Relaxed point defects in Ba2Ti11O24 (P1)

Each is one defect in a periodic cell, named by the atoms that it adds and removes. Nearby atoms may have rearranged, and its site needn't be the most stable one. Unless it was free, the lattice is the bulk crystal's, which may come from another functional.

O in place of one Ba atom (Ba3O49Ti22, charge -3, atomic moments summing to 0.8 μB), loosely relaxed in r2SCAN:
74
Lattice="-6.657 7.2269 -0.0258 -5.2734 1.6055 8.5204 7.6275 7.5773 -0.0355" pbc="T T T"
Ti -0.987 3.638 -0.003
Ba 0.518 7.327 0.007
Ti -0.493 10.966 0.005
O -4.233 5.309 0.106
O 2.926 5.499 0.086
Ba -6.555 7.343 0.358
O 5.528 9.6 0.438
O -1.612 9.417 0.46
Ti 1.986 4.082 0.758
Ti 2.528 11.464 0.816
O -3.707 8.18 1.189
O 3.407 8.334 1.212
O 0.395 2.957 1.338
O -1.404 4.725 1.394
O 0.886 10.279 1.378
O -0.981 12.043 1.372
O 3.656 10.846 2.06
O 1.592 12.699 2.099
O 1.239 5.312 2.233
Ti -2.445 9.019 2.235
Ti 4.69 9.303 2.217
O -3.523 10.747 2.182
O -1.18 7.612 2.529
O -0.764 14.982 2.463
Ti -0.332 4.036 2.765
Ti 0.114 11.439 2.765
O -5.893 7.794 2.977
O -3.495 6.137 3.248
O -2.97 13.423 3.295
O -1.589 2.793 3.399
O -1.106 10.164 3.39
Ti -5.24 6.141 3.468
Ti -4.068 12.01 3.539
Ba 1.462 8.194 3.685
O -3.037 8.641 4.026
O 4.062 8.816 3.998
Ti -1.429 14.273 4.016
Ti -1.953 6.83 4.088
O -0.214 12.813 4.148
O -0.796 5.385 4.199
O -5.64 10.825 4.154
O 1.349 10.81 4.218
Ti -2.368 2.365 5.126
Ti -1.934 9.74 5.131
O -3.049 11.259 5.061
O -4.859 13.097 5.102
O -3.469 3.827 5.228
O -0.824 8.044 5.233
O -5.409 5.766 5.257
O -8.062 7.854 5.265
Ti -6.282 11.758 5.638
Ti 0.866 11.858 5.63
O -2.733 6.494 5.916
O -2.281 13.876 5.899
O -7.628 10.55 6.138
O -0.556 10.756 6.154
Ti -3.923 5.13 6.394
Ti -3.499 12.636 6.459
O -2.473 9.197 6.921
O -5.527 3.918 7.045
O -9.606 9.039 6.955
O -5.055 11.303 7.005
O -7.413 5.727 7.096
O -0.23 5.91 7.075
Ti -8.516 7.274 7.09
Ti -1.324 7.46 7.102
O -2.843 4.463 7.892
O -4.732 6.263 7.939
O -7.272 8.471 7.864
O -0.124 8.669 7.86
O -2.406 11.829 7.859
O -4.285 13.645 7.893
Ti -8.306 10.034 7.985
Ti -1.172 10.238 8.016

O in place of one Ti atom (Ba4O49Ti21, charge +2), loosely relaxed in r2SCAN:
74
Lattice="-6.657 7.2269 -0.0258 -5.2734 1.6055 8.5204 7.6275 7.5773 -0.0355" pbc="T T T"
Ti -0.942 3.58 0.011
Ba 0.618 7.375 0.014
Ti -0.474 10.923 -0.017
O 2.929 5.482 0.063
Ba -6.564 7.168 0.091
O 2.869 9.713 0.066
O -2.058 2.025 0.46
O -1.686 9.404 0.477
Ti 1.995 4.089 0.744
Ti 2.349 11.498 0.796
O 3.199 8.65 1.038
O -3.769 8.175 1.254
O 0.399 2.951 1.376
O -1.467 4.687 1.382
O 0.792 10.301 1.437
O -1.035 12.079 1.357
O -3.5 10.73 2.141
O 1.23 5.297 2.181
O 1.683 12.693 2.191
Ti -2.672 1.973 2.296
O -3.989 3.392 2.26
Ti -2.302 8.974 2.253
O 5.919 7.825 2.359
O -1.17 7.553 2.511
Ti -0.307 4.295 2.741
Ti 0.008 11.562 2.74
O -3.473 6.034 3.301
O 3.521 6.283 3.336
O -1.453 2.777 3.448
O -1.045 10.109 3.373
Ti -3.975 11.856 3.505
Ti -4.584 4.645 3.574
Ba 1.4 8.379 3.63
Ba -5.68 8.136 3.735
Ti -1.529 14.315 3.778
O 4.114 8.884 3.86
O -3.062 8.601 4.014
Ti -1.976 6.81 4.11
O -0.724 5.415 4.241
O -5.569 10.879 4.175
O 1.458 11.008 4.166
O -0.414 12.837 4.176
O -3.014 11.203 4.9
O -3.542 3.844 5.068
O -5.358 5.728 5.114
Ti -1.931 9.752 5.111
Ti -2.426 2.331 5.214
O -8.176 7.743 5.226
O -0.832 8.013 5.221
O -4.755 13.327 5.335
Ti 0.835 12.044 5.609
Ti -6.313 11.665 5.776
O -2.823 14.202 5.837
O -2.75 6.478 5.924
O -7.67 10.472 6.106
O -0.534 10.781 6.127
O -3.644 13.238 6.092
Ti -3.999 5.194 6.435
O -9.638 9.015 6.94
O -2.383 9.191 6.905
O -5.547 3.956 7
O -0.229 5.868 7.042
O -7.389 5.751 7.056
Ti -8.403 7.332 7.145
Ti -1.339 7.406 7.053
O -5.186 11.209 7.09
Ti -0.956 10.148 7.845
O -2.882 4.428 7.851
O -4.731 6.256 7.903
O -7.282 8.489 7.905
O -0.06 8.578 7.869
Ti -8.394 10.087 8.096
O -4.318 13.66 8.077
O -9.512 6.727 8.486

O in place of one Ti atom (Ba4O49Ti21, charge +4), loosely relaxed in r2SCAN:
74
Lattice="-6.657 7.2269 -0.0258 -5.2734 1.6055 8.5204 7.6275 7.5773 -0.0355" pbc="T T T"
Ti -0.745 3.319 -0.005
Ba 0.528 7.347 -0.008
Ba 0.896 14.485 0.042
O 2.88 5.604 0.112
O -1.711 9.372 0.39
O 5.585 9.587 0.381
Ti 2.001 4.205 0.798
Ti 2.291 10.878 0.814
O -3.821 8.182 1.199
O 3.216 9.012 1.194
O -1.613 4.756 1.269
O -0.946 12.106 1.268
O 0.372 2.952 1.394
O -2.937 4.929 1.35
O 0.737 10.051 1.352
O -3.581 3.734 1.911
O 1.769 12.372 2.065
O 1.14 5.306 2.215
Ti -2.438 9.042 2.16
Ti 4.959 9.234 2.231
O -3.557 10.776 2.169
O -0.726 14.982 2.395
O -1.284 7.587 2.499
Ti 0.012 11.563 2.681
Ti -0.283 4.15 2.964
O 3.617 6.279 3.185
O -1.537 2.789 3.334
O -3.619 6.202 3.331
O -1.086 10.177 3.342
Ti -4.03 12.087 3.537
Ti -4.568 4.725 3.638
Ba -5.719 8.125 3.716
Ba 1.418 8.183 3.716
O 4.057 8.902 3.891
O -3.084 8.703 4
Ti -2.039 6.933 4.09
O 1.492 10.905 4.126
O -0.336 12.788 4.127
Ti -1.564 14.297 4.136
O -0.896 5.393 4.225
O -5.715 10.779 4.16
O -3.502 3.975 4.994
O -3.032 11.335 5.014
O -5.428 5.69 5.084
O 1.715 5.829 5.076
O -8.042 7.936 5.081
Ti -1.926 9.796 5.067
Ti -2.39 2.25 5.221
O -0.894 8.084 5.233
Ti 0.803 11.88 5.457
Ti -6.371 11.81 5.722
O -2.522 14.046 5.736
O -2.833 6.608 5.939
O -0.522 10.784 6.126
O -7.66 10.474 6.19
Ti -3.965 5.286 6.403
Ti -3.51 12.714 6.362
O -9.799 9.212 6.908
O -2.482 9.304 6.916
O -5.594 3.984 6.975
O -5.113 11.322 6.994
O -0.278 5.941 7.061
Ti -1.382 7.569 7.108
O -7.405 6.026 7.265
O -8.12 7.086 7.568
O -2.239 12.013 7.667
O -7.408 8.153 7.83
O -2.882 4.551 7.862
O -4.756 6.266 7.925
O -0.229 8.736 7.919
Ti -8.626 10.153 7.958
Ti -1.212 10.356 7.952
O -4.176 13.467 8.039
Ti -5.88 12.482 8.455

O in place of one Ti atom (Ba4O49Ti21, charge -2), loosely relaxed in r2SCAN:
74
Lattice="-6.657 7.2269 -0.0258 -5.2734 1.6055 8.5204 7.6275 7.5773 -0.0355" pbc="T T T"
O 2.931 5.204 -0.012
Ti -0.499 10.937 -0.001
Ti -0.84 3.518 0.064
O -4.27 5.323 0.093
Ba 0.974 14.712 0.061
Ba 0.469 7.107 0.217
O 2.624 3.873 0.317
O 5.455 9.622 0.426
O -1.634 9.43 0.455
Ti 2.464 11.457 0.737
O -3.803 8.298 1.218
O -1.353 4.802 1.308
O 3.392 8.373 1.272
O 0.208 2.807 1.44
O 0.866 10.315 1.366
O -0.979 12.093 1.352
O -4.035 3.359 2.224
Ti -2.444 9.152 2.208
Ti 4.821 9.26 2.223
O 1.662 12.698 2.195
O 1.133 5.461 2.397
O -1.197 7.628 2.513
O -3.368 10.716 2.53
O -0.689 15.04 2.5
Ti -0.292 4.214 2.682
Ti 0.093 11.567 2.747
O -3.516 6.054 3.244
O -3.008 13.499 3.278
O -1.588 2.816 3.426
O -0.975 10.129 3.441
Ti -4.135 12.035 3.462
Ti -4.586 4.621 3.574
Ba -5.727 8.129 3.691
Ba 1.428 8.246 3.669
Ti -1.996 6.846 3.995
O -3.046 8.619 4.046
O 4.072 8.843 4.009
Ti -1.55 14.26 4.066
O -0.863 5.366 4.248
O -5.649 10.791 4.155
O 1.478 10.961 4.167
O -0.361 12.792 4.191
Ti -2.376 2.416 5.127
O -3.544 3.91 5.073
O -5.417 5.715 5.053
Ti -1.888 9.779 5.101
O -3.019 11.276 5.115
O -4.878 13.109 5.13
O -0.809 8.029 5.229
O -8.018 7.898 5.262
Ti -6.334 11.801 5.644
Ti 0.792 11.949 5.686
O -2.817 6.614 5.857
O -2.319 13.951 5.904
O -7.631 10.527 6.133
O -0.512 10.698 6.156
Ti -4.062 5.392 6.393
Ti -3.541 12.604 6.394
O -9.654 9.12 6.946
O -5.544 3.919 7.022
Ti -1.332 7.473 7.008
O -2.49 9.171 6.951
O -5.068 11.321 7.009
O -7.45 5.708 7.06
O -0.232 5.909 7.053
Ti -8.496 7.235 7.096
O -2.761 4.583 7.669
O -4.923 6.325 7.71
O -7.32 8.488 7.89
O -0.193 8.639 7.912
O -2.41 11.841 7.857
O -4.279 13.646 7.914
Ti -8.351 10.024 8.009
Ti -1.264 10.212 8.063

O in place of one Ti atom (Ba4O49Ti21, charge -4), loosely relaxed in r2SCAN:
74
Lattice="-6.657 7.2269 -0.0258 -5.2734 1.6055 8.5204 7.6275 7.5773 -0.0355" pbc="T T T"
Ti -0.997 3.557 0.011
Ba 0.99 14.715 0.015
O -4.286 5.359 0.09
O 2.915 5.464 0.089
Ba 0.431 7.275 0.109
O -1.664 9.402 0.497
O 5.549 9.572 0.452
Ti 2.405 11.429 0.635
Ti 2.012 4.049 0.816
O -3.779 8.197 1.258
O 3.434 8.297 1.263
O 0.393 2.884 1.38
O -1.445 4.706 1.362
O 0.872 10.264 1.367
O -1.04 12.017 1.373
O -4.034 3.351 2.214
O 1.173 5.276 2.191
Ti -2.404 9.064 2.238
Ti 4.803 9.169 2.23
O -3.548 10.733 2.211
O 1.645 12.705 2.234
O -1.201 7.589 2.519
O -0.707 14.979 2.53
Ti 0.038 11.58 2.727
Ti -0.355 4.166 2.762
O -3.538 6.036 3.289
O -3.038 13.474 3.297
O -1.522 2.746 3.392
O -1.034 10.114 3.397
Ti -4.611 4.564 3.509
Ba -5.754 8.017 3.666
Ba 1.417 8.253 3.707
Ti -4.118 12.028 3.699
O -3.092 8.592 4.011
O 4.053 8.896 3.954
Ti -2.027 6.82 4.065
O -0.305 12.811 4.142
O -0.906 5.333 4.169
O -5.685 10.719 4.156
O 1.483 10.943 4.191
Ti -1.644 14.278 4.168
O 1.589 5.867 4.941
O -3.091 11.118 4.916
Ti -2.301 2.442 5.145
O -3.544 3.878 5.059
O -5.376 5.706 5.142
Ti -1.912 9.79 5.135
O -8.024 7.915 5.242
O -0.869 8.003 5.234
Ti 0.804 12.007 5.643
Ti -6.198 11.816 5.702
O -2.791 6.496 5.923
O -1.964 13.392 5.937
O -2.753 14.583 5.871
O -7.692 10.596 6.123
O -0.541 10.757 6.129
Ti -3.996 5.208 6.443
O -9.642 9.147 6.937
O -2.487 9.203 6.941
O -5.559 3.906 7.022
O -7.337 5.782 7.101
O -0.227 5.901 7.066
Ti -8.672 7.287 7.056
Ti -1.311 7.458 7.107
O -5.195 11.195 7.077
O -7.34 8.482 7.849
O -0.119 8.643 7.834
O -2.886 4.457 7.878
O -4.751 6.241 7.921
Ti -8.337 10.041 8.043
Ti -1.263 10.257 8.037
O -2.28 11.796 8.015
O -4.33 13.71 8.076
Ti -5.655 12.538 8.464

O in place of one Ti atom (Ba4O49Ti21, charge +3, atomic moments summing to 0.9 μB), loosely relaxed in r2SCAN:
74
Lattice="-6.657 7.2269 -0.0258 -5.2734 1.6055 8.5204 7.6275 7.5773 -0.0355" pbc="T T T"
Ti -0.807 3.396 -0.013
Ba 0.528 7.336 0.01
O 2.885 5.584 0.114
Ba 0.907 14.5 0.052
O -1.696 9.372 0.396
O 5.575 9.594 0.388
Ti 1.995 4.176 0.796
Ti 2.325 10.861 0.835
O -3.807 8.179 1.207
O 3.213 8.952 1.175
O -1.633 4.692 1.344
O -3.015 4.777 1.289
O -0.931 12.104 1.278
O 0.354 2.99 1.387
O 0.765 10.052 1.37
O -3.641 3.649 2.05
O 1.77 12.395 2.06
O 1.138 5.316 2.214
Ti -2.42 9.043 2.163
Ti 4.945 9.233 2.224
O -3.566 10.772 2.183
O -0.733 14.979 2.383
O -1.271 7.599 2.509
Ti 0.031 11.576 2.705
Ti -0.327 4.172 2.93
O 3.598 6.286 3.182
O -1.52 2.771 3.347
O -3.613 6.209 3.334
O -1.077 10.184 3.348
Ti -4.052 12.097 3.539
Ti -4.572 4.731 3.633
Ba -5.728 8.141 3.7
Ba 1.406 8.213 3.742
O 4.041 8.908 3.885
O -3.086 8.711 4.004
Ti -2.05 6.927 4.094
O -0.349 12.815 4.117
Ti -1.58 14.308 4.127
O -0.897 5.403 4.236
O -5.726 10.798 4.157
O 1.475 10.964 4.154
O -3.509 3.968 5.003
O -8.039 7.947 5.042
O -3.041 11.336 5.014
O -5.406 5.723 5.091
O 1.714 5.845 5.086
Ti -1.919 9.806 5.071
Ti -2.383 2.258 5.205
O -0.897 8.09 5.238
Ti 0.785 11.968 5.508
Ti -6.368 11.802 5.704
O -2.523 14.042 5.73
O -2.822 6.595 5.944
O -0.524 10.797 6.117
O -7.668 10.487 6.18
Ti -3.973 5.269 6.409
Ti -3.507 12.718 6.368
O -9.783 9.201 6.904
O -2.481 9.297 6.914
O -5.601 4.005 6.978
O -5.111 11.325 6.993
O -0.266 5.943 7.069
Ti -1.39 7.553 7.11
O -7.332 5.973 7.169
O -8.072 7.113 7.399
O -2.242 12.004 7.677
O -7.353 8.142 7.826
O -2.878 4.523 7.868
O -4.736 6.272 7.927
O -0.217 8.73 7.904
Ti -1.201 10.345 7.947
Ti -8.601 10.116 7.959
O -4.167 13.468 8.044
Ti -5.867 12.492 8.458

O in place of one Ti atom (Ba4O49Ti21, charge +1, atomic moments summing to 0.9 μB), loosely relaxed in r2SCAN:
74
Lattice="-6.657 7.2269 -0.0258 -5.2734 1.6055 8.5204 7.6275 7.5773 -0.0355" pbc="T T T"
Ti -0.948 3.587 0.02
O -4.218 5.146 -0.005
Ba 0.612 7.388 0.028
Ti -0.443 10.965 -0.009
O 2.923 5.477 0.065
Ba -6.549 7.183 0.083
O 2.856 9.725 0.064
O -2.071 2.028 0.459
O -1.675 9.407 0.48
Ti 1.995 4.081 0.761
Ti 2.333 11.526 0.794
O 3.187 8.661 1.042
O -3.763 8.168 1.251
O 0.394 2.946 1.374
O -1.469 4.688 1.39
O -1.069 12.052 1.403
O 0.793 10.302 1.453
O 1.219 5.305 2.18
Ti -2.313 8.991 2.239
O -3.53 10.714 2.155
O 1.673 12.698 2.227
Ti -2.677 1.965 2.303
O -3.993 3.39 2.274
O 5.93 7.836 2.378
O -1.179 7.558 2.511
Ti -0.304 4.292 2.757
Ti -0.002 11.558 2.754
O 3.598 6.241 3.207
O -3.477 6.019 3.309
O -1.461 2.787 3.449
O -1.039 10.09 3.387
Ti -3.986 11.9 3.522
Ti -4.586 4.622 3.584
Ba 1.406 8.36 3.645
Ba -5.701 8.124 3.716
Ti -1.553 14.311 3.791
O 4.108 8.882 3.862
O -3.063 8.581 4.01
Ti -1.985 6.809 4.1
O -0.728 5.419 4.235
O -5.596 10.848 4.162
O 1.457 10.994 4.193
O -0.408 12.84 4.194
O -3.028 11.15 4.861
O -3.547 3.838 5.085
O -5.361 5.728 5.126
Ti -1.929 9.738 5.113
Ti -2.395 2.333 5.219
O -8.149 7.776 5.227
O -0.834 8.006 5.227
O -4.756 13.25 5.168
Ti 0.83 12.05 5.617
O -2.796 14.214 5.744
Ti -6.265 11.698 5.771
O -2.752 6.472 5.929
O -3.604 13.204 5.986
O -7.663 10.504 6.107
O -0.546 10.784 6.136
Ti -4.001 5.188 6.443
O -9.622 9.028 6.944
O -2.392 9.185 6.909
O -5.554 3.954 7.011
O -7.397 5.754 7.063
O -0.219 5.878 7.051
Ti -8.421 7.336 7.141
Ti -1.34 7.393 7.058
O -5.172 11.221 7.097
O -2.884 4.429 7.861
O -4.738 6.259 7.908
O -7.276 8.492 7.89
O -0.069 8.583 7.879
Ti -0.974 10.153 7.851
Ti -8.366 10.098 8.098
O -4.328 13.707 8.166

O in place of one Ti atom (Ba4O49Ti21, charge -1, atomic moments summing to 0.9 μB), loosely relaxed in r2SCAN:
74
Lattice="-6.657 7.2269 -0.0258 -5.2734 1.6055 8.5204 7.6275 7.5773 -0.0355" pbc="T T T"
Ti -0.834 3.523 0.049
Ti -0.487 10.918 0.015
Ba 0.976 14.706 0.046
O 2.902 5.143 0.062
O -4.269 5.308 0.087
Ba 0.397 7.154 0.205
O 2.634 3.889 0.321
O 5.469 9.612 0.419
O -1.652 9.429 0.46
Ti 2.464 11.446 0.729
O -3.804 8.294 1.227
O -1.356 4.786 1.312
O 3.403 8.374 1.276
O 0.215 2.833 1.432
O 0.857 10.306 1.365
O -0.989 12.082 1.353
O -4.031 3.352 2.218
Ti -2.451 9.149 2.22
Ti 4.853 9.27 2.22
O 1.661 12.689 2.187
O 1.139 5.468 2.395
O -1.203 7.624 2.509
O -3.373 10.712 2.54
O -0.685 15.037 2.506
Ti -0.293 4.228 2.692
Ti 0.084 11.584 2.752
O -3.519 6.042 3.228
O -3.012 13.494 3.285
O -1.581 2.822 3.432
O -0.979 10.137 3.445
Ti -4.14 12.035 3.474
Ti -4.591 4.595 3.551
Ba 1.47 8.267 3.642
Ba -5.73 8.153 3.681
Ti -2.02 6.827 3.968
O 4.082 8.85 4.007
O -3.028 8.61 4.063
Ti -1.559 14.271 4.067
O -5.654 10.79 4.174
O 1.483 10.974 4.167
O -0.367 12.793 4.2
O -0.865 5.37 4.258
O -5.42 5.745 5.036
Ti -2.387 2.418 5.139
O -3.545 3.925 5.07
Ti -1.902 9.812 5.094
O -3.02 11.278 5.127
O -4.891 13.107 5.137
O -0.748 8.032 5.208
O -8.026 7.904 5.27
Ti -6.336 11.79 5.641
Ti 0.779 11.943 5.682
O -2.791 6.613 5.861
O -2.324 13.941 5.906
O -7.656 10.547 6.165
O -0.504 10.691 6.161
Ti -4.105 5.422 6.337
Ti -3.561 12.614 6.406
Ti -1.251 7.493 6.884
O -2.476 9.142 6.947
O -5.518 3.951 7.004
O -9.664 9.12 6.954
O -5.076 11.324 7.014
O -7.446 5.701 7.057
O -0.256 5.906 7.08
Ti -8.514 7.204 7.077
O -2.733 4.647 7.721
O -4.885 6.343 7.722
O -7.329 8.455 7.903
O -0.195 8.612 7.916
O -2.415 11.825 7.853
O -4.282 13.642 7.918
Ti -8.339 9.966 8.017
Ti -1.267 10.195 8.072

O in place of one Ti atom (Ba4O49Ti21, charge -3, atomic moments summing to 0.9 μB), loosely relaxed in r2SCAN:
74
Lattice="-6.657 7.2269 -0.0258 -5.2734 1.6055 8.5204 7.6275 7.5773 -0.0355" pbc="T T T"
Ti -1.014 3.584 -0.008
O 2.907 5.457 0.089
Ba -6.64 7.186 0.079
Ba 0.452 7.283 0.118
O -4.241 5.342 0.159
O 5.53 9.594 0.449
O -1.645 9.401 0.494
Ti 2.392 11.432 0.638
Ti 2.009 4.043 0.832
O -3.759 8.19 1.241
O 3.421 8.345 1.261
O 0.39 2.895 1.373
O -1.446 4.704 1.367
O 0.886 10.258 1.385
O -1.03 11.995 1.39
O -4.031 3.341 2.245
O 1.178 5.27 2.19
Ti -2.402 9.038 2.226
Ti 4.703 9.329 2.187
O -3.542 10.718 2.206
O 1.643 12.697 2.269
O -0.637 15.008 2.409
O -1.197 7.574 2.532
Ti 0.063 11.512 2.714
Ti -0.35 4.159 2.759
O -3.001 13.466 3.23
O -3.529 6.041 3.297
O -1.525 2.739 3.397
O -1.023 10.092 3.404
Ti -4.622 4.62 3.554
Ba -5.705 8.067 3.702
Ba 1.442 8.235 3.744
Ti -4.078 12.048 3.68
Ti -1.459 14.273 3.842
O 4.096 8.8 3.945
O -3.079 8.594 4.011
Ti -2.002 6.815 4.086
O -5.673 10.72 4.15
O -0.889 5.327 4.182
O 1.479 10.929 4.21
O -0.339 12.783 4.173
O 1.606 5.858 4.926
O -3.064 11.134 4.906
Ti -2.307 2.407 5.143
O -3.544 3.85 5.067
O -5.376 5.689 5.131
Ti -1.918 9.782 5.125
O -8.095 7.83 5.214
O -0.867 7.987 5.244
Ti -6.181 11.804 5.679
Ti 0.807 11.971 5.652
O -2.795 6.486 5.931
O -2.19 13.58 5.871
O -7.671 10.561 6.108
O -0.535 10.734 6.142
O -2.989 14.593 6.184
Ti -3.982 5.191 6.456
O -9.616 9.141 6.937
O -2.489 9.202 6.943
O -5.565 3.913 7.031
O -7.398 5.764 7.085
O -0.222 5.9 7.066
Ti -8.666 7.301 7.117
Ti -1.322 7.455 7.119
O -5.187 11.207 7.081
O -7.335 8.468 7.839
O -2.88 4.453 7.875
O -4.767 6.237 7.912
O -0.137 8.646 7.859
Ti -8.314 10.065 8.022
Ti -1.258 10.259 8.006
O -2.267 11.832 7.988
O -4.327 13.725 8.117
Ti -5.677 12.537 8.443

Ba in place of one O atom (Ba5O47Ti22, charge +4), loosely relaxed in r2SCAN:
74
Lattice="-6.657 7.2269 -0.0258 -5.2734 1.6055 8.5204 7.6275 7.5773 -0.0355" pbc="T T T"
Ti -1.038 3.569 0.042
Ti -0.496 10.956 -0.007
O 2.833 5.458 0.15
O -4.338 5.387 0.262
O -1.572 9.393 0.446
O 5.482 9.606 0.474
Ba 0.468 7.171 0.689
Ti 1.986 3.959 0.76
Ti 2.409 11.355 0.811
O -3.676 8.214 1.154
O 3.345 8.446 1.303
O -1.028 12.1 1.326
O 0.346 2.896 1.352
O -1.464 4.731 1.397
O 0.851 10.345 1.381
Ti -2.356 9.068 2.233
Ti 4.801 9.213 2.232
O -3.555 10.712 2.206
O 1.62 12.724 2.205
O -4.072 3.358 2.307
O 1.156 5.199 2.266
O -0.796 14.963 2.544
O -1.218 7.628 2.599
Ti 0.03 11.67 2.735
Ti -0.412 4.144 2.781
Ba -5.685 7.852 2.783
O 3.475 6.219 3.203
O -3.56 6.089 3.266
O -1.52 2.706 3.444
O -1.053 10.185 3.385
Ti -4.669 4.669 3.56
Ti -4.174 11.88 3.571
Ba 1.465 8.397 3.861
O -3.127 8.663 3.991
Ti -1.793 14.147 3.97
Ti -2.119 6.88 4.108
O 4.19 8.792 4.149
O -0.892 5.394 4.222
O -5.676 10.765 4.192
O 1.434 11.053 4.192
O -0.416 12.853 4.198
Ti -2.446 2.609 5.124
O -3.58 3.974 5.075
O -5.425 5.815 5.124
O 1.764 5.889 5.123
Ti -1.724 9.801 5.118
O -3.071 11.248 5.064
O -0.901 8.084 5.273
Ti -6.406 12.008 5.649
Ti 0.761 12.094 5.644
O -2.901 6.632 5.933
Ba -5.008 8.834 5.943
O -2.237 13.979 5.9
O -7.591 10.525 6.081
O -0.512 10.753 6.177
Ti -3.531 12.585 6.414
Ti -4.088 5.289 6.492
O -9.498 8.968 6.784
O -5.586 4.009 7.006
O -2.56 9.25 6.95
O -5.072 11.357 6.961
O -7.444 5.795 7.104
O -0.308 5.937 7.089
Ti -1.478 7.492 7.171
Ti -8.67 7.224 7.334
O -2.896 4.432 7.804
O -7.244 8.456 7.772
O -2.378 11.911 7.845
O -0.274 8.672 7.926
O -4.276 13.62 7.891
O -4.79 6.292 7.953
Ba 2.259 9.074 8.01
Ti -8.226 10.049 7.974
Ti -1.306 10.231 8.079

Ti in place of one O atom (Ba4O47Ti23, charge +2, atomic moments summing to 1.8 μB), loosely relaxed in r2SCAN:
74
Lattice="-6.657 7.2269 -0.0258 -5.2734 1.6055 8.5204 7.6275 7.5773 -0.0355" pbc="T T T"
O -4.26 5.332 0.064
O 2.866 5.491 0.117
Ti -0.479 10.926 0.062
Ba 0.343 7.168 0.336
O 5.462 9.63 0.416
O -1.654 9.434 0.48
Ti 1.994 4.008 0.761
Ti 2.495 11.506 0.754
O -3.785 8.242 1.259
O 3.355 8.431 1.26
O -0.96 12.139 1.301
O 0.374 2.898 1.387
O -1.427 4.727 1.365
O 0.867 10.352 1.353
O -3.996 3.384 2.223
Ti -2.45 9.095 2.25
Ti 4.786 9.24 2.2
O -3.535 10.78 2.2
O 1.709 12.733 2.191
O 1.168 5.268 2.254
O -0.718 15.023 2.445
O -1.26 7.666 2.592
Ti -0.399 4.115 2.704
Ti 0.131 11.672 2.716
O -3.496 6.079 3.297
O -1.041 10.248 3.331
O -2.949 13.424 3.266
O -1.523 2.763 3.406
Ba -5.789 7.88 3.479
Ti -4.12 12.078 3.506
Ti -4.521 4.589 3.594
Ba 1.51 8.32 3.682
O 4.097 8.836 4
Ti -1.529 14.295 4.038
Ti -2.021 6.828 4.103
O -3.156 8.797 4.132
O 1.489 10.994 4.146
O -0.802 5.376 4.203
O -0.27 12.873 4.165
O -5.516 10.669 4.319
O -3.509 3.887 5.071
O -5.331 5.713 5.119
Ti -1.558 9.763 5.06
O -4.84 13.092 5.065
Ti -2.313 2.362 5.155
O -7.97 7.915 5.233
O -0.816 8.037 5.245
Ti -4.084 10.024 5.574
Ti 0.848 12.034 5.623
Ti -6.417 11.896 5.66
O -2.773 6.546 5.931
O -2.255 13.936 5.857
O -7.667 10.604 6.155
O -0.526 10.857 6.171
Ti -3.999 5.233 6.44
Ti -3.513 12.74 6.431
O -2.634 9.308 6.837
O -9.62 9.06 6.907
O -4.997 11.205 6.895
O -5.546 3.949 7.023
O -7.363 5.787 7.065
O -0.233 5.917 7.081
Ti -8.496 7.323 7.092
Ti -1.4 7.436 7.142
O -0.28 8.723 7.833
O -2.418 11.903 7.831
O -2.871 4.458 7.856
O -4.749 6.228 7.936
O -7.32 8.512 7.897
O -4.308 13.651 7.886
Ti -8.375 10.058 8.04
Ti -1.334 10.279 8.035
Ba 2.272 9.105 8.429
Ti -6.28 5.154 8.495

Ti in place of one O atom (Ba4O47Ti23, charge +4), loosely relaxed in r2SCAN:
74
Lattice="-6.657 7.2269 -0.0258 -5.2734 1.6055 8.5204 7.6275 7.5773 -0.0355" pbc="T T T"
O -4.272 5.339 0.063
O 2.856 5.492 0.122
Ti -0.485 10.932 0.114
Ba 0.332 7.166 0.38
O 5.464 9.631 0.4
O -1.644 9.438 0.498
Ti 1.99 3.974 0.739
Ti 2.51 11.514 0.775
O 3.355 8.446 1.247
O -1.442 4.743 1.348
O -3.782 8.272 1.272
O -0.973 12.141 1.325
O 0.373 2.91 1.378
O 0.867 10.357 1.36
O -3.985 3.393 2.228
Ti -2.451 9.12 2.236
Ti 4.797 9.241 2.194
O -3.533 10.801 2.205
O 1.705 12.723 2.188
O 1.155 5.28 2.276
O -0.736 15.011 2.433
O -1.299 7.679 2.621
Ti -0.434 4.108 2.666
Ti 0.15 11.677 2.738
O -3.5 6.092 3.299
O -2.973 13.435 3.263
O -1.509 2.757 3.398
Ba -5.818 7.852 3.406
O -1.039 10.238 3.369
Ti -4.151 12.113 3.454
Ti -4.522 4.579 3.605
Ba 1.548 8.32 3.653
O 4.112 8.843 3.994
Ti -1.519 14.302 4.03
Ti -2.017 6.775 4.094
O 1.492 10.997 4.15
O -0.788 5.344 4.207
O -3.164 8.893 4.199
O -0.282 12.873 4.169
O -5.448 10.63 4.342
Ti -2.309 2.355 5.149
O -3.491 3.899 5.069
O -5.332 5.718 5.117
Ti -1.488 9.678 5.069
O -4.837 13.041 5.077
O -7.98 7.906 5.229
O -0.762 8.017 5.241
Ti -4.161 9.955 5.616
Ti 0.847 12.048 5.626
Ti -6.433 11.898 5.666
O -2.751 6.561 5.925
O -2.28 13.945 5.852
O -0.528 10.834 6.147
O -7.638 10.586 6.159
Ti -4 5.245 6.423
Ti -3.521 12.789 6.474
O -2.665 9.367 6.764
O -9.61 9.07 6.906
O -4.943 11.161 6.885
O -5.543 3.963 7.018
O -7.373 5.786 7.055
O -0.214 5.886 7.09
Ti -8.501 7.326 7.096
Ti -1.397 7.387 7.174
O -2.856 4.465 7.837
O -0.33 8.722 7.825
O -2.42 11.916 7.816
O -4.738 6.23 7.933
O -7.328 8.509 7.91
O -4.324 13.663 7.88
Ti -8.376 10.05 8.037
Ti -1.319 10.317 8.047
Ba 2.251 9.112 8.407
Ti -6.276 5.166 8.467
